Relaxed structures: Fm-3m InTe(111) on Im-3m K(110)

6 cells of InTe(111) on 5 of K(110), with [10-1] along [1-13]; the film is strained by +0.9% and −1.2% in the plane and +0.2% along its normal. The learned potential PET-MAD placed the film on the substrate, for up to three pairs of terminations. DFT then relaxed up to 6 Å on each side of the interface, with the rest of the substrate held and the rest of the film rigid, and the same atoms of each slab alone.

The interface (24 In, 20 K and 24 Te atoms), relaxed in r2SCAN+rVV10:
68
Lattice="1.5311 8.6614 0 -10.718 4.3307 0 0 0 40.32" pbc="T T F"
K -3.061 2.164 7.001
K -9.186 6.495 7.001
K -4.592 6.495 7.001
K 0.001 6.495 7.001
K -6.123 10.825 7.001
K 0 0 10.745
K -6.125 4.331 10.745
K -1.531 4.331 10.745
K -7.656 8.661 10.745
K -3.062 8.661 10.745
K -4.71 6.506 14.39
K -0.123 6.651 14.394
K -6.283 10.796 14.383
K -9.287 6.546 14.541
K -3.228 2.306 14.714
K -6.745 3.914 18.409
K -3.236 8.011 18.42
K -6.749 8.264 18.37
K -0.87 0.572 18.464
K -0.405 4.834 18.493
Te -5.223 5.953 20.642
Te -2.045 2.92 20.704
Te -4.584 10.161 20.698
Te -9.277 4.427 20.766
Te -1.085 7.297 20.785
Te -8.702 8.771 20.875
In 0.428 2.447 22.311
In -2.788 5.36 22.313
In -2.099 9.687 22.331
In -6.811 3.98 22.355
In -6.139 8.243 22.352
In -9.357 11.205 22.4
Te -1.117 0.603 24.216
Te -4.419 3.489 24.218
Te -0.344 4.934 24.232
Te -7.758 6.384 24.221
Te -3.683 7.816 24.214
Te -6.96 10.713 24.235
In -1.95 3 25.967
In -9.351 4.444 25.967
In -5.268 5.888 25.967
In -1.185 7.331 25.967
In -8.585 8.775 25.967
In -4.502 10.218 25.967
Te -6.884 3.963 27.761
Te -2.801 5.406 27.761
Te -10.202 6.85 27.761
Te -6.118 8.293 27.761
Te -2.035 9.737 27.761
Te -9.436 11.181 27.761
In -1.094 0.58 29.586
In -4.412 3.467 29.586
In -0.329 4.911 29.586
In -7.729 6.355 29.586
In -3.646 7.798 29.586
In -6.964 10.685 29.586
Te -1.944 2.984 31.388
Te -9.345 4.427 31.388
Te -5.262 5.871 31.388
Te -1.179 7.315 31.388
Te -8.579 8.758 31.388
Te -4.496 10.202 31.388
In -6.869 3.925 33.337
In -2.786 5.369 33.337
In -10.187 6.812 33.337
In -6.103 8.256 33.337
In -2.02 9.7 33.337
In -9.421 11.143 33.337

The strained slab of Fm-3m InTe(111) alone (24 In and 24 Te atoms), relaxed in r2SCAN+rVV10:
48
Lattice="1.5311 8.6614 0 -10.718 4.3307 0 0 0 25.6" pbc="T T F"
Te -1.91 2.839 6.552
Te -9.311 4.283 6.552
Te -5.228 5.726 6.553
Te -1.145 7.169 6.553
Te -8.544 8.614 6.553
Te -4.462 10.056 6.552
In -6.832 3.776 7.948
In -2.749 5.22 7.949
In -10.148 6.665 7.949
In -6.066 8.108 7.95
In -1.983 9.551 7.949
In -9.384 10.995 7.949
Te -1.113 0.587 10.045
Te -4.43 3.474 10.044
Te -0.347 4.919 10.045
Te -7.748 6.362 10.045
Te -3.665 7.805 10.045
Te -6.981 10.693 10.045
In -1.955 2.973 11.699
In -9.356 4.417 11.699
In -5.273 5.86 11.699
In -1.19 7.304 11.699
In -8.59 8.747 11.699
In -4.507 10.191 11.699
Te -6.889 3.935 13.493
Te -2.806 5.379 13.493
Te -10.207 6.823 13.493
Te -6.123 8.266 13.493
Te -2.04 9.71 13.493
Te -9.441 11.153 13.493
In -1.099 0.553 15.318
In -4.417 3.44 15.318
In -0.333 4.884 15.318
In -7.734 6.327 15.318
In -3.651 7.771 15.318
In -6.968 10.658 15.318
Te -1.949 2.956 17.12
Te -9.35 4.4 17.12
Te -5.267 5.844 17.12
Te -1.184 7.287 17.12
Te -8.584 8.731 17.12
Te -4.501 10.174 17.12
In -6.874 3.898 19.069
In -2.791 5.342 19.069
In -10.191 6.785 19.069
In -6.108 8.229 19.069
In -2.025 9.672 19.069
In -9.426 11.116 19.069

The interface (24 In, 20 K and 24 Te atoms), relaxed in r2SCAN+rVV10:
68
Lattice="1.5311 8.6614 0 -10.718 4.3307 0 0 0 40.32" pbc="T T F"
K -3.061 2.164 7.049
K -9.186 6.495 7.049
K -4.592 6.495 7.049
K 0.001 6.495 7.049
K -6.123 10.825 7.049
K 0 0 10.793
K -6.125 4.331 10.793
K -1.531 4.331 10.793
K -7.656 8.661 10.793
K -3.062 8.661 10.793
K -2.803 2.06 14.4
K -8.917 6.286 14.386
K -4.383 6.358 14.444
K -5.824 10.597 14.373
K 0.323 6.337 15.365
K -6.993 7.959 18.335
K -2.787 9.197 18.332
K -0.307 2.026 18.396
K -7.731 3.534 18.382
K -3.466 4.934 18.428
In -6.062 5.502 20.827
In -1.858 6.907 20.819
In -9.461 8.45 20.799
In -5.257 9.796 20.846
In -8.699 12.6 20.812
In -2.772 2.539 20.878
Te -0.291 2.073 22.431
Te -7.683 3.525 22.397
Te -3.587 4.974 22.411
Te -6.936 7.881 22.399
Te 0.485 6.41 22.539
Te -2.824 9.271 22.465
In -5.252 3.03 24.495
In -1.173 4.448 24.527
In -8.564 5.912 24.5
In -4.499 7.345 24.508
In -0.392 8.809 24.542
In -7.774 10.241 24.532
Te -2.774 2.519 26.388
Te -6.091 5.407 26.388
Te -2.008 6.85 26.388
Te -9.409 8.294 26.388
Te -5.326 9.737 26.388
Te -8.643 12.624 26.388
In -0.307 2.038 28.181
In -7.708 3.482 28.181
In -3.624 4.925 28.181
In 0.458 6.369 28.181
In -6.942 7.812 28.181
In -2.859 9.256 28.181
Te -5.235 2.987 29.849
Te -1.152 4.431 29.849
Te -8.553 5.875 29.849
Te -4.47 7.318 29.849
Te -0.387 8.762 29.849
Te -7.787 10.205 29.849
In -2.794 2.555 31.944
In -6.112 5.442 31.944
In -2.029 6.886 31.944
In -9.429 8.329 31.944
In -5.346 9.773 31.944
In -8.663 12.66 31.944
Te -0.322 2.059 33.328
Te -7.722 3.503 33.328
Te -3.639 4.947 33.328
Te 0.444 6.39 33.328
Te -6.957 7.834 33.328
Te -2.874 9.277 33.328

The strained slab of Fm-3m InTe(111) alone (24 In and 24 Te atoms), relaxed in r2SCAN+rVV10:
48
Lattice="1.5311 8.6614 0 -10.718 4.3307 0 0 0 25.6" pbc="T T F"
In -2.735 2.582 6.554
In -6.053 5.469 6.554
In -1.97 6.913 6.554
In -9.37 8.356 6.554
In -5.287 9.8 6.554
In -8.604 12.687 6.554
Te -0.294 2.071 8.448
Te -7.695 3.514 8.448
Te -3.612 4.958 8.448
Te 0.471 6.401 8.448
Te -6.929 7.845 8.448
Te -2.846 9.288 8.448
In -5.217 3.025 10.26
In -1.134 4.469 10.26
In -8.535 5.912 10.26
In -4.452 7.356 10.26
In -0.369 8.8 10.26
In -7.769 10.243 10.26
Te -2.74 2.526 12.117
Te -6.057 5.413 12.117
Te -1.974 6.857 12.117
Te -9.374 8.3 12.117
Te -5.291 9.744 12.117
Te -8.609 12.631 12.117
In -0.273 2.045 13.91
In -7.673 3.489 13.91
In -3.59 4.932 13.91
In 0.493 6.376 13.91
In -6.908 7.819 13.91
In -2.825 9.263 13.91
Te -5.201 2.994 15.577
Te -1.118 4.438 15.577
Te -8.518 5.881 15.577
Te -4.435 7.325 15.577
Te -0.352 8.769 15.577
Te -7.753 10.212 15.577
In -2.76 2.562 17.673
In -6.077 5.449 17.673
In -1.994 6.892 17.673
In -9.395 8.336 17.673
In -5.312 9.78 17.673
In -8.629 12.667 17.673
Te -0.287 2.066 19.056
Te -7.688 3.51 19.056
Te -3.605 4.953 19.056
Te 0.478 6.397 19.056
Te -6.923 7.841 19.056
Te -2.839 9.284 19.056
